Relaxed structures: R-3m Ba2NF(10-14) on P-4m2 InGaAs2(100) [zincblende (110)]

3 cells of Ba2NF(10-14) on 4 of InGaAs2(100), with [20-2-1] along [010]; the film is strained by +3.0% and −0.6% in the plane and −0.5% along its normal. The learned potential PET-MAD placed the film on the substrate, for up to three pairs of terminations. DFT then relaxed up to 6 Å on each side of the interface, with the rest of the substrate held and the rest of the film rigid, and the same atoms of each slab alone.

The interface (48 As, 48 Ba, 24 F, 24 Ga, 24 In and 24 N atoms), relaxed in r2SCAN+rVV10:
192
Lattice="8.2574 0 0 0 11.8581 0 0 0 60.48" pbc="T T F"
As 4.125 1.472 7.364
As 8.254 1.472 7.364
As 4.125 7.401 7.364
As 8.254 7.401 7.364
Ga 2.061 2.571 8.133
Ga 6.189 2.571 8.133
Ga 2.061 8.5 8.133
Ga 6.189 8.5 8.133
In 0.001 0.029 9.599
In 4.13 0.029 9.599
In 0.001 5.958 9.599
In 4.13 5.958 9.599
As 2.063 4.346 9.793
As 6.192 4.346 9.793
As 2.063 10.274 9.793
As 6.192 10.274 9.793
As 0.002 1.565 11.77
As 4.13 1.565 11.77
Ga 2.066 2.944 11.835
Ga 6.195 2.944 11.835
As 0.002 7.494 11.77
As 4.13 7.494 11.77
Ga 2.066 8.873 11.835
Ga 6.195 8.873 11.835
In 0 0 13.871
In 4.129 0 13.871
As 2.064 4.327 13.871
As 6.193 4.327 13.871
In 0 5.929 13.871
In 4.129 5.929 13.871
As 2.064 10.256 13.871
As 6.193 10.256 13.871
As 0 1.602 15.935
As 4.129 1.602 15.935
Ga 2.064 2.965 15.935
Ga 6.193 2.965 15.935
As 0 7.531 15.935
As 4.129 7.531 15.935
Ga 2.064 8.893 15.935
Ga 6.193 8.893 15.935
In 0 0 17.999
In 4.129 0 17.999
As 2.064 4.327 17.999
As 6.193 4.327 17.999
In 0 5.929 17.999
In 4.129 5.929 17.999
As 2.064 10.256 17.999
As 6.193 10.256 17.999
As 0 1.602 20.064
As 4.129 1.602 20.064
Ga 2.064 2.965 20.064
Ga 6.193 2.965 20.064
As 0 7.531 20.064
As 4.129 7.531 20.064
Ga 2.064 8.893 20.064
Ga 6.193 8.893 20.064
In 0 0 22.128
In 4.129 0 22.128
As 2.064 4.327 22.128
As 6.193 4.327 22.128
In 0 5.929 22.128
In 4.129 5.929 22.128
As 2.064 10.256 22.128
As 6.193 10.256 22.128
As 0 1.602 24.192
As 4.129 1.602 24.192
Ga 2.064 2.965 24.192
Ga 6.193 2.965 24.192
As 0 7.531 24.192
As 4.129 7.531 24.192
Ga 2.064 8.893 24.192
Ga 6.193 8.893 24.192
As 6.161 4.304 26.245
In 0.002 5.869 26.222
As 2.082 10.326 26.18
As 6.18 10.321 26.189
In 0.001 0.062 26.293
As 2.099 4.302 26.25
In 4.129 5.938 26.29
In 4.132 0.099 26.384
Ga 2.112 8.881 28.134
Ga 6.157 8.874 28.149
As 0.009 7.55 28.233
As 0.005 1.827 28.346
Ga 2.232 3.037 28.383
Ga 6.034 3.026 28.364
As 4.132 7.506 28.397
As 4.131 1.461 28.672
In 0.017 11.59 29.784
In 0.019 5.559 29.879
As 1.951 10.024 30.25
As 6.305 10.056 30.248
As 6.064 4.356 30.418
As 2.208 4.338 30.464
In 4.128 6.311 30.791
In 4.107 11.325 30.825
Ba 6.072 1.647 32.845
N 4.172 7.052 32.835
N 4.144 11.483 33.001
Ba 2.338 1.687 33.065
Ba 6.003 9.178 33.212
Ba 2.033 9.17 33.288
Ba 6.114 5.218 33.429
Ba 2.234 5.256 33.512
F 8.195 3.247 33.62
F 8.155 7.33 33.561
F 8.102 10.826 33.595
N 4.31 3.287 33.718
Ba 4.04 11.377 35.796
N 2.321 9.25 36.009
F 6.213 9.264 36.009
F 6.339 1.332 36.125
F 6.333 5.415 36.143
Ba 0.271 11.314 36.142
N 2.131 1.366 36.177
Ba 0.281 3.307 36.232
Ba 4.104 3.259 36.213
N 2.181 5.455 36.203
Ba 0.262 7.336 36.242
Ba 4.045 7.317 36.173
Ba 2.027 1.329 38.932
Ba 2.027 5.282 38.932
Ba 2.027 9.235 38.932
Ba 6.522 1.501 38.986
N 0.142 3.386 38.964
F 4.271 3.393 38.96
Ba 6.522 5.453 38.986
N 0.142 7.339 38.964
F 4.271 7.346 38.96
Ba 6.522 9.406 38.986
N 0.142 11.292 38.964
F 4.271 11.298 38.96
Ba 8.252 3.306 41.74
Ba 8.252 7.258 41.74
Ba 8.252 11.211 41.74
F 2.238 1.416 41.768
N 6.367 1.41 41.772
Ba 4.489 3.477 41.795
F 2.238 5.369 41.768
N 6.367 5.362 41.772
Ba 4.489 7.43 41.795
F 2.238 9.322 41.768
N 6.367 9.315 41.772
Ba 4.489 11.382 41.795
Ba 6.22 1.329 44.548
Ba 6.22 5.282 44.548
Ba 6.22 9.235 44.548
Ba 2.457 1.501 44.602
F 0.205 3.393 44.576
N 4.335 3.386 44.58
Ba 2.457 5.453 44.602
F 0.205 7.346 44.576
N 4.335 7.339 44.58
Ba 2.457 9.406 44.602
F 0.205 11.298 44.576
N 4.335 11.292 44.58
N 2.302 1.41 47.388
F 6.43 1.416 47.384
Ba 4.187 3.306 47.356
Ba 0.424 3.477 47.411
N 2.302 5.362 47.388
F 6.43 5.369 47.384
Ba 4.187 7.258 47.356
Ba 0.424 7.43 47.411
N 2.302 9.315 47.388
F 6.43 9.322 47.384
Ba 4.187 11.211 47.356
Ba 0.424 11.382 47.411
Ba 2.209 1.449 50.187
Ba 6.678 1.456 50.23
Ba 2.209 5.402 50.187
Ba 6.678 5.409 50.23
Ba 2.209 9.355 50.187
Ba 6.678 9.361 50.23
N 0.346 3.421 50.273
F 4.439 3.43 50.319
N 0.346 7.374 50.273
F 4.439 7.382 50.319
N 0.346 11.327 50.273
F 4.439 11.335 50.319
N 6.472 1.483 52.781
N 6.472 5.436 52.781
N 6.472 9.389 52.781
F 2.494 1.451 52.948
Ba 0.169 3.404 52.932
F 2.494 5.403 52.948
Ba 0.169 7.357 52.932
F 2.494 9.356 52.948
Ba 0.169 11.309 52.932
Ba 4.749 3.479 53.091
Ba 4.749 7.431 53.091
Ba 4.749 11.384 53.091

The strained slab of R-3m Ba2NF(10-14) alone (48 Ba, 24 F and 24 N atoms), relaxed in r2SCAN+rVV10:
96
Lattice="8.2574 0 0 0 11.8581 0 0 0 33.6" pbc="T T F"
Ba 6.042 1.394 6.93
Ba 6.05 5.345 6.931
Ba 6.039 9.293 6.928
Ba 2.355 1.363 7.063
F 0.029 3.425 7.069
Ba 2.369 5.324 7.052
F 0.049 7.377 7.067
Ba 2.356 9.274 7.059
F 0.04 11.332 7.069
N 4.313 3.375 7.239
N 4.307 7.316 7.238
N 4.312 11.27 7.24
N 2.161 1.383 9.706
F 6.329 1.398 9.658
N 2.158 5.338 9.709
F 6.329 5.35 9.659
N 2.159 9.292 9.707
F 6.33 9.299 9.654
Ba 4.109 3.347 9.785
Ba 0.296 3.358 9.789
Ba 0.295 7.308 9.789
Ba 4.108 7.298 9.786
Ba 4.11 11.25 9.786
Ba 0.293 11.261 9.791
Ba 2.068 1.325 12.567
Ba 6.562 1.496 12.622
N 0.183 3.381 12.599
F 4.311 3.388 12.596
Ba 2.068 5.277 12.567
Ba 6.562 5.448 12.622
N 0.183 7.334 12.599
F 4.311 7.341 12.596
Ba 2.068 9.23 12.567
Ba 6.562 9.401 12.622
N 0.183 11.287 12.599
F 4.311 11.293 12.596
F 2.278 1.411 15.404
N 6.407 1.405 15.407
Ba 0.035 3.301 15.375
Ba 4.53 3.472 15.43
F 2.278 5.364 15.404
N 6.407 5.358 15.407
Ba 0.035 7.254 15.375
Ba 4.53 7.425 15.43
F 2.278 9.317 15.404
N 6.407 9.31 15.407
Ba 0.035 11.206 15.375
Ba 4.53 11.377 15.43
Ba 6.26 1.325 18.183
Ba 2.497 1.496 18.238
F 0.245 3.388 18.212
N 4.375 3.381 18.215
Ba 6.26 5.277 18.183
Ba 2.497 5.448 18.238
F 0.245 7.341 18.212
N 4.375 7.334 18.215
Ba 6.26 9.23 18.183
Ba 2.497 9.401 18.238
F 0.245 11.293 18.212
N 4.375 11.287 18.215
N 2.342 1.405 21.023
F 6.47 1.411 21.02
Ba 4.227 3.301 20.991
Ba 0.464 3.472 21.046
N 2.342 5.358 21.023
F 6.47 5.364 21.02
Ba 4.227 7.254 20.991
Ba 0.464 7.425 21.046
N 2.342 9.31 21.023
F 6.47 9.317 21.02
Ba 4.227 11.206 20.991
Ba 0.464 11.377 21.046
Ba 2.25 1.444 23.822
Ba 2.25 5.397 23.822
Ba 2.25 9.35 23.822
Ba 6.718 1.451 23.865
N 0.386 3.416 23.909
Ba 6.718 5.404 23.865
N 0.386 7.369 23.909
Ba 6.718 9.357 23.865
N 0.386 11.322 23.909
F 4.48 3.425 23.955
F 4.48 7.377 23.955
F 4.48 11.33 23.955
N 6.513 1.478 26.416
N 6.513 5.431 26.416
N 6.513 9.384 26.416
F 2.534 1.446 26.583
Ba 0.209 3.399 26.568
F 2.534 5.398 26.583
Ba 0.209 7.352 26.568
F 2.534 9.351 26.583
Ba 0.209 11.305 26.568
Ba 4.789 3.474 26.726
Ba 4.789 7.426 26.726
Ba 4.789 11.379 26.726

The interface (48 As, 48 Ba, 24 F, 24 Ga, 24 In and 24 N atoms), relaxed in r2SCAN+rVV10:
192
Lattice="8.2574 0 0 0 11.8581 0 0 0 60.48" pbc="T T F"
As 2.058 4.101 7.281
As 6.187 4.101 7.281
As 2.058 10.031 7.281
As 6.187 10.031 7.281
In 4.123 5.509 7.92
In 8.252 5.509 7.92
In 4.123 11.438 7.92
In 8.252 11.438 7.92
As 0 1.605 9.528
As 4.129 1.605 9.528
Ga 2.066 2.978 9.481
Ga 6.194 2.978 9.481
As 0 7.534 9.528
As 4.129 7.534 9.528
Ga 2.066 8.907 9.481
Ga 6.194 8.907 9.481
As 2.065 4.307 11.597
As 6.194 4.307 11.597
In 0.001 5.923 11.62
In 4.13 5.923 11.62
As 2.065 10.236 11.597
As 6.194 10.236 11.597
In 0.001 11.852 11.62
In 4.13 11.852 11.62
As 0 1.602 13.669
As 4.129 1.602 13.669
Ga 2.064 2.965 13.669
Ga 6.193 2.965 13.669
As 0 7.531 13.669
As 4.129 7.531 13.669
Ga 2.064 8.893 13.669
Ga 6.193 8.893 13.669
In 0 0 15.733
In 4.129 0 15.733
As 2.064 4.327 15.733
As 6.193 4.327 15.733
In 0 5.929 15.733
In 4.129 5.929 15.733
As 2.064 10.256 15.733
As 6.193 10.256 15.733
As 0 1.602 17.798
As 4.129 1.602 17.798
Ga 2.064 2.965 17.798
Ga 6.193 2.965 17.798
As 0 7.531 17.798
As 4.129 7.531 17.798
Ga 2.064 8.893 17.798
Ga 6.193 8.893 17.798
In 0 0 19.862
In 4.129 0 19.862
As 2.064 4.327 19.862
As 6.193 4.327 19.862
In 0 5.929 19.862
In 4.129 5.929 19.862
As 2.064 10.256 19.862
As 6.193 10.256 19.862
As 0 1.602 21.926
As 4.129 1.602 21.926
Ga 2.064 2.965 21.926
Ga 6.193 2.965 21.926
As 0 7.531 21.926
As 4.129 7.531 21.926
Ga 2.064 8.893 21.926
Ga 6.193 8.893 21.926
In 0 0 23.991
In 4.129 0 23.991
As 2.064 4.327 23.991
As 6.193 4.327 23.991
In 0 5.929 23.991
In 4.129 5.929 23.991
As 2.064 10.256 23.991
As 6.193 10.256 23.991
Ga 2.065 2.933 26.025
Ga 2.062 8.86 26.003
Ga 6.178 8.871 26.008
As 4.153 1.603 26.078
As 8.229 1.609 26.064
Ga 6.187 3.051 26.144
As 4.125 7.496 26.091
As 8.243 7.507 26.082
As 2.062 4.406 28.04
As 2.066 10.308 28
In 8.106 5.836 28.112
As 6.17 10.277 28.065
In 8.228 0.033 28.161
In 4.133 0.069 28.213
In 4.266 5.854 28.155
As 6.181 4.127 28.383
Ga 2.087 8.492 29.572
Ga 2.032 2.633 29.672
Ga 6.188 8.528 29.739
As 0.034 7.383 30.318
As 0.079 1.412 30.368
As 4.104 7.372 30.391
As 3.922 1.382 30.472
Ga 6.138 2.367 31.135
Ba 8.185 4.856 32.842
N 6.213 2.748 32.935
Ba 4.371 4.83 33.323
Ba 0.117 0.591 33.444
Ba 0.012 8.582 33.418
Ba 4.469 0.366 33.531
Ba 4.619 8.551 33.52
F 2.031 6.477 33.627
F 2.098 10.615 33.646
F 1.575 2.93 33.746
N 6.415 6.581 33.718
N 6.508 10.548 33.753
Ba 6.209 2.719 36.013
N 4.362 4.593 36.132
F 0.185 0.738 36.184
N 4.409 0.752 36.185
Ba 2.423 2.697 36.241
Ba 6.295 6.525 36.247
F 0.273 8.604 36.172
N 4.276 8.626 36.244
F 0.151 4.625 36.323
Ba 2.437 6.592 36.267
Ba 2.453 10.538 36.324
Ba 6.294 10.535 36.313
Ba 4.194 0.631 39.021
F 6.437 2.695 39.049
Ba 4.194 4.584 39.021
F 6.437 6.647 39.049
Ba 4.194 8.537 39.021
F 6.437 10.6 39.049
Ba 0.431 0.802 39.076
N 2.309 2.688 39.053
Ba 0.431 4.755 39.076
N 2.309 6.641 39.053
Ba 0.431 8.708 39.076
N 2.309 10.593 39.053
Ba 2.161 2.608 41.829
Ba 2.161 6.56 41.829
Ba 2.161 10.513 41.829
N 0.276 0.712 41.861
F 4.404 0.718 41.857
Ba 6.656 2.779 41.884
N 0.276 4.664 41.861
F 4.404 4.671 41.857
Ba 6.656 6.731 41.884
N 0.276 8.617 41.861
F 4.404 8.624 41.857
Ba 6.656 10.684 41.884
Ba 0.128 0.631 44.637
Ba 0.128 4.584 44.637
Ba 0.128 8.537 44.637
Ba 4.623 0.802 44.692
F 2.371 2.695 44.665
N 6.501 2.688 44.669
Ba 4.623 4.755 44.692
F 2.371 6.647 44.665
N 6.501 6.641 44.669
Ba 4.623 8.708 44.692
F 2.371 10.6 44.665
N 6.501 10.593 44.669
Ba 6.353 2.608 47.445
Ba 6.353 6.56 47.445
Ba 6.353 10.513 47.445
F 0.339 0.718 47.473
N 4.468 0.712 47.477
Ba 2.59 2.779 47.5
F 0.339 4.671 47.473
N 4.468 4.664 47.477
Ba 2.59 6.731 47.5
F 0.339 8.624 47.473
N 4.468 8.617 47.477
Ba 2.59 10.684 47.5
Ba 0.586 0.758 50.319
Ba 4.376 0.751 50.276
Ba 0.586 4.71 50.319
Ba 4.376 4.704 50.276
Ba 0.586 8.663 50.319
Ba 4.376 8.656 50.276
N 2.512 2.723 50.362
F 6.606 2.731 50.409
N 2.512 6.676 50.362
F 6.606 6.684 50.409
N 2.512 10.629 50.362
F 6.606 10.637 50.409
N 0.381 0.785 52.87
N 0.381 4.738 52.87
N 0.381 8.69 52.87
F 4.66 0.752 53.037
Ba 2.335 2.706 53.021
F 4.66 4.705 53.037
Ba 2.335 6.659 53.021
F 4.66 8.658 53.037
Ba 2.335 10.611 53.021
Ba 6.915 2.78 53.18
Ba 6.915 6.733 53.18
Ba 6.915 10.686 53.18
